Relaxed point defects in TlNaTh2Cu12Al16O48 (Cmmm)

Each is one defect in a periodic cell, named by the atoms that it adds and removes. Nearby atoms may have rearranged, and its site needn't be the most stable one. Unless it was free, the lattice is the bulk crystal's, which may come from another functional.

One O vacancy (Al32Cu24Na2O95Th4Tl2, net moment 2 μB), relaxed in r2SCAN:
159
Lattice="-7.1426 -7.1425 7.144 0 -14.2851 14.2881 14.2852 14.2851 0" pbc="T T T"
Tl 0.013 0 0.022
O 10.721 9.455 1.384
Al 8.92 8.895 1.75
O -0.03 -1.258 2.227
O 7.155 5.911 2.185
O 5.799 3.688 2.347
O 12.895 10.704 2.325
O 4.887 1.466 3.493
O 2.293 1.467 3.576
Cu 7.17 3.614 3.601
Cu 7.148 7.143 3.557
O 9.465 8.526 3.563
O 11.972 8.503 3.601
Th 10.727 10.694 3.58
O -1.385 -3.58 4.837
O 5.772 3.594 4.838
O -0.013 -1.249 4.944
O 7.125 5.874 4.904
Al 1.764 -1.762 5.345
Al 1.764 1.762 5.345
Al 5.43 1.734 5.369
Al 8.885 5.394 5.387
Al -1.718 -5.449 5.457
O 3.578 2.32 5.746
O -3.57 -4.857 5.759
O 4.897 0 5.824
O 2.184 0 5.869
O 9.206 7.143 5.86
O 12.137 7.143 6.099
O 1.281 -4.886 7.148
Cu -3.563 -3.609 7.139
Cu 0.023 -3.541 7.132
O -1.231 -2.166 7.143
O 1.267 -2.176 7.129
Tl 0.022 0 7.12
Cu 3.57 0 7.109
O 5.878 2.241 7.125
O 8.404 2.232 7.137
Cu 3.583 3.565 7.139
Cu 7.148 3.577 7.147
Cu 10.722 3.609 7.139
Cu -3.675 -7.143 7.158
O -1.253 -4.873 7.184
O 8.407 4.945 7.165
O 5.907 4.966 7.15
O 2.209 0 8.378
O 4.909 0 8.376
O -5.012 -7.143 8.455
O -3.497 -4.905 8.504
O 3.578 -4.814 8.531
O 3.578 -2.313 8.528
O 10.723 2.352 8.529
O 10.788 4.905 8.504
Al 1.74 -5.409 8.872
Al 1.778 -1.752 8.894
Al 5.423 -1.72 8.859
Al 5.423 1.72 8.859
Al 8.862 1.727 8.868
Al -5.4 -8.893 8.952
Al -1.628 -5.149 8.962
Al 12.658 5.149 8.962
O -0.013 -8.387 9.311
O -0.013 -5.898 9.311
O 7.138 -1.26 9.373
O 7.138 1.26 9.373
O 1.391 -3.556 9.473
O 5.752 -3.561 9.469
O 12.942 3.454 9.491
O 8.526 3.557 9.454
O -2.255 -8.608 10.637
Th -3.594 -10.719 10.731
O -4.849 -8.609 10.72
Cu -3.546 -7.143 10.692
Cu -0.01 -7.143 10.693
Cu 3.554 -7.143 10.716
O 4.81 -5.753 10.723
O 2.312 -5.748 10.708
Th 3.584 -3.552 10.724
Cu 7.14 -3.536 10.72
O 2.323 -1.383 10.707
O 4.829 -1.36 10.745
Cu 3.575 0 10.716
Cu 7.136 0 10.725
Cu 10.692 0 10.719
O 9.451 1.384 10.715
O 11.952 1.366 10.716
Cu 7.14 3.536 10.72
O -5.77 -10.734 11.981
O -1.371 -10.737 11.982
O 0.014 -8.405 12.037
O 0.014 -5.88 12.037
O 1.399 -3.558 11.984
O 5.758 -3.563 11.981
O 7.143 -1.259 12.078
O 7.143 1.259 12.078
Al -1.713 -8.877 12.513
Al 5.373 -5.378 12.53
Al 12.524 1.755 12.529
Al 1.73 -8.87 12.556
Al 1.73 -5.415 12.556
Al 5.424 -1.694 12.601
Al 8.866 -1.724 12.559
Al 8.866 1.724 12.559
O -3.564 -11.966 12.903
O -3.565 -9.462 12.89
O 3.574 -4.805 12.908
O 3.573 -2.285 12.903
O 2.249 -7.143 13.016
O 4.944 -7.143 13.031
O 9.392 0 13.031
O 12.109 0 13.048
Cu -3.554 -14.285 14.292
O -1.236 -12.108 14.294
O 1.265 -12.087 14.309
Cu -3.559 -10.707 14.283
Cu 0.005 -10.72 14.291
O -1.264 -9.384 14.269
O 1.261 -9.375 14.282
Na -0.006 -7.143 14.27
Cu 3.575 -7.143 14.281
O 5.911 -4.976 14.287
O 8.41 -4.967 14.273
Cu 7.166 -3.602 14.276
O 5.889 -2.27 14.328
O 8.423 -2.257 14.292
Na 7.221 0 14.282
O -4.894 -14.285 15.55
O 2.243 -7.143 15.543
O 4.938 -7.143 15.535
O -2.195 -14.285 15.55
O 3.58 -9.494 15.673
O 10.721 -2.329 15.675
Al 1.72 -8.869 16.012
Al 5.373 -8.868 16.048
Al 5.373 -5.417 16.048
Al 8.883 -1.733 16.016
Al -1.77 -16.051 16.053
Al -1.77 -12.519 16.053
Al 1.743 -12.535 16.096
O -0.03 -13.027 16.515
O 7.155 -5.911 16.473
O 1.384 -10.699 16.598
O 8.534 -3.586 16.617
O -4.83 -15.68 17.852
O -2.333 -15.674 17.867
Cu -0.019 -14.285 17.868
Th 3.549 -10.709 17.875
O 2.309 -8.526 17.859
O 4.809 -8.509 17.86
Cu 7.17 -3.614 17.889
O -5.744 -17.869 19.128
O 1.372 -10.694 19.125
O -0.013 -13.036 19.232
O 7.125 -5.874 19.192
Al -1.769 -16.049 19.674
Al 5.382 -8.897 19.673
Al 8.885 -5.394 19.675
O 3.579 -9.462 20.047
O -3.569 -16.623 20.052
